Relaxed surfaces of TiC3Nb2 (P-3m1)

Miller indices refer to the conventional cell with roughly a = 3.1 Å, c = 7.7 Å. A slab's termination, or an adsorbate's site, needn't be the most stable one. Unless it was free, the lattice is the bulk crystal's, which may come from another functional.

A (01-12) slab (15 C, 10 Nb and 5 Ti atoms), relaxed in r2SCAN:
30
Lattice="3.138 0 0 0 9.3979 0 0 0 23.6939" pbc="T T F"
C 0 3.116 7.354
C 0 6.306 7.388
C 0 9.375 7.435
Nb 1.569 1.53 7.548
Nb 1.569 4.715 7.517
Ti 1.569 7.849 7.552
C 1.569 1.532 9.618
C 1.569 4.7 9.586
Nb 0 6.283 9.648
C 1.569 7.87 9.616
Nb 0 3.133 9.661
Ti 0 9.385 9.697
C 0 0.047 11.824
Ti 1.569 1.572 11.847
Nb 1.569 4.688 11.807
C 0 6.271 11.847
C 0 3.097 11.87
Nb 1.569 7.854 11.887
Nb 0 0.01 14.033
Ti 0 3.156 13.997
Nb 0 6.259 14.046
C 1.569 1.611 14.076
C 1.569 4.671 14.078
C 1.569 7.841 14.108
Nb 1.569 1.614 16.146
Ti 1.569 4.692 16.142
Nb 1.569 7.826 16.177
C 0 0.028 16.34
C 0 3.167 16.259
C 0 6.235 16.306
